Relaxed surfaces of OSnSc2 (P3121)

Miller indices refer to the conventional cell with roughly a = 6.3 Å, c = 7.2 Å. A slab's termination, or an adsorbate's site, needn't be the most stable one. Unless it was free, the lattice is the bulk crystal's, which may come from another functional.

A (10-10) slab (6 O, 12 Sc and 6 Sn atoms), relaxed in r2SCAN with the first 10 atoms held:
24
Lattice="6.258 0 0 0 7.3896 0 0 0 24.9431" pbc="T T F"
Sc 0.805 6.338 10.451
Sn 5.34 1.232 11.262
O 5.707 4.926 11.262
Sc 0.805 3.515 12.074
Sc 4.994 5.978 12.87
Sn 2.024 6.158 13.177
O 1.84 2.463 13.495
Sc 3.589 1.411 13.681
Sc 0.46 1.052 14.264
O 4.969 0 14.449
Sc 2.072 5.931 7.599
Sn 5.188 6.329 7.571
O 4.979 2.442 8.251
Sc 0.362 1.404 8.449
O 1.898 -0.001 8.945
Sc 3.636 1.156 8.974
Sn 1.995 3.696 9.337
Sc 5 4.027 9.465
Sn 5.215 3.723 14.65
Sc 1.887 3.807 15.129
Sc 3.707 6.353 15.757
Sn 2.17 1.226 16.69
O 2.926 4.73 16.697
Sc 4.054 3.237 17.142

A (11-21) slab (12 O, 24 Sc and 12 Sn atoms), relaxed in r2SCAN with the first 19 atoms held:
48
Lattice="9.6834 0 0 3.617 8.9825 0 0 0 26.0078" pbc="T T F"
O 6.828 0.766 10.874
Sc 2.14 0.466 11.432
Sc 7.013 2.797 11.447
Sn 3.963 6.906 11.524
Sc 11.406 4.785 11.934
Sc 8.974 8.979 12.074
Sc 6.82 6.545 12.268
Sn 9.766 2.366 12.484
O 6.686 4.515 12.515
O 7.02 8.587 12.795
Sc 4.717 4.164 13.213
Sn 9.624 6.5 13.617
O 2.784 4.574 13.756
Sc 7.779 4.275 14.313
Sc 2.969 6.605 14.329
Sn 5.985 1.732 14.405
Sc 7.362 8.593 14.816
Sc 10.996 3.804 14.956
Sc 8.842 1.371 15.149
Sn 11.341 7.881 7.93
O 4.686 6.008 8.207
Sc 4.763 7.995 8.481
Sn 7.945 3.199 8.582
Sc 5.904 0.95 9.032
Sc 2.891 5.59 9.028
Sc 9.379 5.805 8.994
Sc 5.89 5.099 9.404
Sn 7.466 7.787 9.539
O 0.938 0.727 9.599
Sc 10.584 2.763 9.654
O 10.86 4.818 9.92
Sc 8.715 0.266 10.349
Sn 3.967 2.867 10.466
Sn 5.743 6.165 15.291
O 12.309 8.316 15.378
O 9.048 3.408 15.688
Sc 10.28 8.111 16.152
Sn 1.95 1.288 16.6
O 8.328 8.425 16.702
Sc 4.942 1.683 17.207
Sn 11.321 5.595 17.31
Sc 3.537 8.038 17.279
Sc 9.586 3.173 17.612
Sc 6.627 7.737 17.639
Sc 4.459 5.11 17.732
Sn 7.708 1.111 18.147
O 4.814 3.31 18.125
O 4.972 6.982 18.383

A (01-11) slab (9 O, 18 Sc and 9 Sn atoms), relaxed in r2SCAN with the first 14 atoms held:
36
Lattice="6.258 0 0 -3.129 9.1639 0 0 0 27.6348" pbc="T T F"
Sc 0.805 1.877 11.444
O 1.84 6.512 11.82
Sn -1.105 8.257 12.118
Sc 1.865 8.584 12.259
Sc 3.589 5.773 12.592
O 5.707 1.219 12.933
Sc 0.46 5.828 13.275
Sc 4.994 3.018 13.607
Sn 2.024 3.344 13.749
O -1.289 5.09 14.046
Sc 0.805 0.561 14.422
Sn 2.211 7.403 15.118
Sc 3.934 5.082 15.815
O 1.84 0.553 16.19
O 4.92 3.403 7.717
Sn 1.974 4.99 7.72
Sc -1.338 5.397 7.917
Sc 0.359 2.738 8.435
O -0.723 7.094 8.761
Sc 3.564 2.792 9.055
Sn 5.147 0.19 9.348
Sc -1.235 8.901 9.311
O 1.84 1.822 9.637
Sc 0.873 6.563 9.924
Sn -0.851 4.238 10.862
Sn 5.168 2.297 16.478
Sc 1.852 2.637 16.626
Sc 0.475 9.039 16.882
O 2.599 4.431 17.364
Sc -2.641 9.054 17.709
Sc 1.809 6.275 17.808
Sn -1.157 6.46 18.405
O 1.794 8.277 18.456
Sc 3.994 3.704 18.665
Sn 2.214 1.571 19.474
Sc 0.42 8.358 19.876

A (10-11) slab (9 O, 18 Sc and 9 Sn atoms), relaxed in r2SCAN with the first 12 atoms held:
36
Lattice="6.258 0 0 3.129 9.1639 0 0 0 26.4363" pbc="T T F"
Sc 4.994 0.665 11.82
Sn 8.282 6.865 12
Sn 5.34 3.747 12.087
Sn 2.024 0.628 12.174
Sc 4.994 6.828 12.354
O 4.969 0.869 13.929
Sc 3.589 2.461 14.144
Sc 7.063 5.108 14.092
O 5.707 6.726 14.272
Sc 6.718 1.827 14.401
Sc 7.063 8.344 14.453
O 1.84 3.419 14.616
Sc 2.048 3.884 7.522
Sn 8.492 6.938 7.628
Sn 2.121 0.863 7.735
Sn 5.167 3.891 7.772
Sc 5.104 0.845 7.921
O 1.86 4.054 9.559
Sc 3.895 8.29 9.741
Sc 6.717 5.633 9.769
O 5.654 0.773 9.874
Sc 3.609 5.029 10.047
Sc 0.807 2.356 10.05
O 4.977 6.624 10.269
Sc 4.999 6.631 16.166
Sn 5.175 3.738 16.387
Sn 2.192 0.549 16.473
Sn 8.249 6.557 16.54
Sc 1.864 3.575 16.743
Sc 4.005 1.929 18.263
Sc 3.436 8.485 18.308
O 4.871 6.921 18.429
Sc 6.657 7.93 18.529
O 2.781 3.469 18.633
Sc 3.642 5.275 18.619
O 4.885 0.232 18.921

A (02-21) slab (15 O, 30 Sc and 15 Sn atoms), relaxed in r2SCAN with the first 18 atoms held:
60
Lattice="6.258 0 0 -3.129 15.7415 0 0 0 27.2204" pbc="T T F"
Sc 4.994 4.95 11.391
Sn 2.024 15.244 11.368
Sc 3.589 2.021 11.602
O 1.84 1.097 12.138
O -0.551 6.491 12.538
O 1.84 11.885 12.938
Sc 3.589 10.961 13.475
Sc -1.264 8.032 13.685
Sn -1.105 13.479 13.709
Sc 0.805 0.599 13.835
Sn 5.34 3.022 13.81
Sc 0.805 5.445 13.786
Sn 2.024 8.306 13.912
Sc 1.865 13.754 13.936
Sc 0.46 10.825 14.146
O -1.289 9.901 14.682
O 2.578 15.295 15.082
O 1.84 4.947 15.483
O 2.508 4.571 7.665
O -1.36 10.056 8.121
Sn 1.923 11.668 8.459
Sc 1.898 6.072 8.602
Sc 0.347 9.212 8.62
Sc 3.734 3.575 8.68
Sn 2.342 1.001 8.764
Sn -1.128 6.518 8.817
Sc -1.379 11.874 8.868
Sc 0.916 14.418 8.854
Sc 3.578 9.04 9.246
O 1.819 8.046 9.525
O -0.521 13.44 9.95
O 4.969 3.088 10.395
Sc 0.468 2.137 10.852
Sc -1.236 14.992 11.1
Sn 2.025 4.674 11.229
Sc 0.821 12.373 11.227
Sc 0.802 7.491 11.26
Sn -0.88 9.995 11.356
Sc 3.629 4.074 15.959
Sc 5.051 1.112 16.236
Sn -1.084 6.571 16.234
Sn 2.187 11.83 16.331
Sc -2.307 14.229 16.258
Sc 3.906 9.425 16.367
Sn 2.013 1.362 16.545
Sc 1.88 6.802 16.509
Sc 0.523 3.932 16.781
O 4.982 2.986 17.235
O 2.586 8.335 17.686
O -1.401 13.787 18.122
Sc 0.355 12.702 18.463
Sc 3.816 2.538 18.749
Sc 4.036 7.357 18.744
Sc 1.717 9.899 18.755
Sn 2.34 4.967 18.907
Sc 3.387 12.578 19.022
Sc -1.37 15.592 18.952
Sn 1.801 15.408 19.11
Sn -1.257 10.14 19.181
O 1.707 11.72 19.548

A (11-20) slab (12 O, 24 Sc and 12 Sn atoms), relaxed in r2SCAN with the first 20 atoms held:
48
Lattice="7.3896 0 0 0 10.8391 0 0 0 27.0707" pbc="T T F"
Sc 3.515 1.607 11.639
O 4.926 3.187 11.614
O 0 7.652 11.614
Sc 1.411 9.232 11.639
Sn 1.232 3.505 11.798
Sn 3.695 7.334 11.798
Sn 6.158 0 11.985
O 2.463 0 12.352
Sc 5.978 3.001 13.363
Sc 6.338 7.838 13.363
Sc 1.052 0.811 13.708
Sc 3.875 10.028 13.708
O 0 2.233 14.743
O 4.926 8.606 14.743
Sc 1.411 3.812 14.768
Sc 3.515 7.027 14.768
Sn 3.695 1.914 14.927
Sn 1.232 8.925 14.927
Sn 6.158 5.42 15.114
O 2.463 5.42 15.481
Sc 1.316 3.788 8.569
Sc 3.61 7.052 8.569
Sn 3.562 1.958 8.677
O 0.109 2.189 8.652
O 4.817 8.65 8.652
Sn 1.364 8.881 8.677
Sn 6.158 5.42 8.81
O 2.463 5.42 9.166
Sc 0.994 0.753 9.558
Sc 3.932 10.086 9.558
Sc 6.099 2.718 9.991
Sc 6.217 8.121 9.991
Sc 3.835 4.632 10.578
Sc 1.091 6.207 10.578
Sc 6.307 2.422 16.436
Sc 6.009 8.417 16.436
Sc 3.836 4.555 16.897
Sc 1.09 6.284 16.897
Sc 3.462 1.459 17.878
Sc 1.464 9.381 17.878
O 4.971 3.157 17.983
O 7.344 7.682 17.983
Sn 1.251 3.569 18.121
Sn 3.675 7.27 18.121
Sn 6.158 0 18.444
O 2.463 0 18.454
Sc 6.283 2.671 19.352
Sc 6.033 8.168 19.352

A (20-21) slab (15 O, 30 Sc and 15 Sn atoms), relaxed in r2SCAN with the first 21 atoms held:
60
Lattice="6.258 0 0 3.129 15.7415 0 0 0 27.2334" pbc="T T F"
Sc 6.718 14.368 11.728
Sn 5.34 6.228 11.939
O 4.969 15.419 11.915
O 8.098 12.778 11.963
Sc 3.589 13.83 12.151
Sc 4.994 3.194 12.538
Sn 2.024 3.256 12.889
Sc 7.063 11.301 12.936
O 5.707 9.697 13.211
Sn 5.153 0.396 13.534
Sc 7.063 8.093 13.487
Sc 1.865 0.459 13.884
Sc 3.589 5.564 14.272
O 4.969 3.975 14.507
O 1.84 6.616 14.46
Sn 5.34 13.166 14.483
Sc 6.718 5.026 14.695
Sc 4.994 10.131 15.082
Sn 8.282 10.194 15.433
Sc 3.934 2.498 15.48
O 2.578 0.893 15.755
Sc 2.05 4.823 7.592
Sn 5.163 5.222 7.687
O 2.96 11.823 8.133
Sc 4.078 13.399 8.281
Sn 2.012 2.162 8.515
Sc 5.016 2.379 8.745
Sc 3.747 10.036 8.68
Sc 6.61 7.295 9.263
O 4.917 8.481 9.347
Sn 8.278 15.087 9.324
O 1.856 5.817 9.359
Sc 3.596 6.837 9.69
Sc 8.109 12.181 9.924
Sc 7.08 4.286 10.381
Sn 5.192 11.973 10.441
O 5.642 2.764 10.636
Sc 0.735 1.107 10.93
Sn 1.963 9.252 10.864
Sc 4.989 9.208 11.379
Sn 5.232 7.383 16.014
Sc 7.072 15.028 15.965
Sc 1.938 7.42 16.453
Sc 3.599 12.544 16.722
Sn 2.268 4.458 16.948
O 4.991 10.9 16.995
O 8.093 13.583 16.977
Sc 6.711 12 17.235
Sc 1.85 1.051 17.764
Sn 5.117 1.309 17.947
Sc 3.718 9.588 17.955
Sc 4.123 6.222 18.334
O 2.873 7.771 18.272
Sn 5.14 14.03 18.829
Sc 6.592 3.609 18.87
Sc 8.227 14.292 18.908
Sc 3.522 3.251 19.264
O 1.773 2.376 19.435
O 4.953 4.694 19.415
Sn 3.102 11.815 19.755

A (11-22) slab (15 O, 30 Sc and 15 Sn atoms), relaxed in r2SCAN with the first 23 atoms held:
60
Lattice="9.6834 0 0 0 10.8391 0 0 0 26.7039" pbc="T T F"
Sc 5.922 6.231 11.185
Sc 9.139 7.027 11.197
O 4.45 7.652 11.295
Sn 9.173 1.914 11.435
Sc 2.243 3.001 11.717
Sc 2.517 7.838 11.949
O 0.548 8.606 12.091
Sn 5.271 3.505 12.231
Sc 5.511 9.232 12.226
Sc 8.076 4.608 13.009
Sn 1.248 5.42 13.169
O 5.853 0 13.45
Sc 3.9 0.811 13.572
Sc 7.117 1.607 13.585
O 2.428 2.233 13.682
Sn 7.151 7.334 13.823
Sc 0.221 8.421 14.105
Sc 0.495 2.418 14.337
O 8.209 3.187 14.478
Sc 3.489 3.812 14.613
Sn 3.249 8.925 14.619
Sc 6.054 10.028 15.397
Sn 8.91 0 15.557
Sn 9.407 3.426 7.489
Sc 9.302 9.016 7.902
Sc 2.151 4.763 8.514
Sn 5.051 5.425 8.501
O 0.148 10.755 8.634
Sc 7.917 0.937 8.923
Sc 1.319 1.625 8.954
O 6.491 2.237 9.143
Sn 1.537 7.494 9.104
Sc 4.327 8.224 9.336
Sc 4.608 2.632 9.562
Sc 7.517 3.93 9.648
O 2.541 3.186 9.68
Sn 7.208 8.958 9.783
Sn 3.351 0.032 10.658
Sc 0.463 10.041 10.672
O 7.872 5.43 11.063
O 3.784 5.403 15.855
Sc 5.03 6.986 15.893
Sc 1.835 6.287 15.997
Sn 5.272 1.948 16.131
O 0.377 7.737 16.118
Sc 7.947 3.218 16.51
Sc 8.09 7.737 16.601
O 6.172 8.587 16.895
Sn 1.214 3.586 17.025
Sc 1.536 9.367 16.988
Sc 3.879 4.671 17.85
Sc 9.644 1.175 18.048
Sc 3.139 1.614 17.991
O 1.725 0.195 18.147
Sn 6.854 5.499 18.102
O 7.938 2.15 18.333
Sn 2.993 7.393 18.56
Sc 5.665 7.998 18.714
Sc 6.139 2.776 18.866
O 4.149 2.963 19.06

A (10-12) slab (24 O, 48 Sc and 24 Sn atoms), relaxed in r2SCAN with the first 36 atoms held:
96
Lattice="12.516 0 0 0 13.1184 0 0 0 27.1113" pbc="T T F"
Sn 5.153 7.826 11.46
Sn 11.411 7.826 11.46
Sc 1.865 7.673 11.781
Sc 8.123 7.673 11.781
Sc 3.589 2.275 12.045
Sc 9.847 2.275 12.045
Sc 0.46 2.959 12.014
Sc 6.718 2.959 12.014
Sc 4.994 10.68 12.277
Sc 11.252 10.68 12.277
Sn 2.024 10.527 12.599
Sn 8.282 10.527 12.599
O 4.969 3.705 12.778
O 11.227 3.705 12.778
Sc 3.934 5.472 12.846
Sc 10.192 5.472 12.846
Sn 5.34 0.378 13.556
Sn 11.598 0.378 13.556
O 2.578 6.938 13.556
O 8.836 6.938 13.556
Sc 3.934 8.403 14.265
Sc 10.192 8.403 14.265
O 4.969 10.17 14.333
O 11.227 10.17 14.333
Sn 2.024 3.348 14.512
Sn 8.282 3.348 14.512
Sc 4.994 3.195 14.834
Sc 11.252 3.195 14.834
Sc 0.46 10.916 15.098
Sc 6.718 10.916 15.098
Sc 3.589 11.6 15.066
Sc 9.847 11.6 15.066
Sc 1.865 6.202 15.33
Sc 8.123 6.202 15.33
Sn 5.153 6.049 15.652
Sn 11.411 6.049 15.652
O 2.648 3.129 7.636
Sn 11.473 9.479 7.614
Sc 4.054 4.161 8.288
O 4.933 6.069 8.301
Sn 8.09 12.293 8.301
O 11.292 6.057 8.451
Sn 2.282 12.188 8.602
Sc 0.385 7.209 8.695
Sc 10.998 12.081 8.819
Sc 5.177 12.349 8.771
Sc 9.845 7.413 8.921
Sc 1.974 2.027 9.047
Sc 3.549 7.222 9.186
Sc 8.315 1.925 9.258
Sc 6.599 6.571 9.299
Sn 11.38 1.826 9.467
O 7.966 8.105 9.549
Sn 5.263 1.941 9.607
O 1.885 8.269 9.689
Sc 11.4 4.678 9.781
Sc 0.822 10.055 9.814
Sc 7.204 10.022 9.868
Sn 8.538 4.812 10.409
Sn 2.019 4.95 10.392
O 5.712 11.396 10.48
O 11.882 11.468 10.52
Sc 0.776 12.961 11.105
Sc 7.059 12.911 11.24
O 8.137 1.518 11.268
O 1.833 1.596 11.251
O 1.879 12.357 15.843
Sc 0.801 0.964 15.871
O 8.091 12.279 15.861
Sc 7.034 0.914 16.006
O 5.624 2.407 16.591
O 11.97 2.479 16.631
Sn 8.277 8.926 16.719
Sn 2.28 9.063 16.702
Sc 0.946 3.853 17.243
Sc 7.08 3.82 17.298
Sc 5.142 9.197 17.33
O 8.143 5.606 17.423
Sn 11.521 11.934 17.504
O 1.708 5.77 17.563
Sn 5.122 12.049 17.644
Sc 0.341 7.305 17.812
Sc 9.807 6.654 17.925
Sc 2.058 11.95 17.853
Sc 8.232 11.848 18.065
Sc 3.587 6.462 18.191
Sc 11.435 1.527 18.341
Sc 4.74 1.794 18.293
Sc 6.643 6.666 18.416
Sn 8.54 1.687 18.51
O 5.034 7.818 18.66
Sn 1.832 1.582 18.81
O 11.191 7.806 18.81
Sc 10.312 9.714 18.823
Sn 5.215 4.396 19.498
O 8.906 10.746 19.475
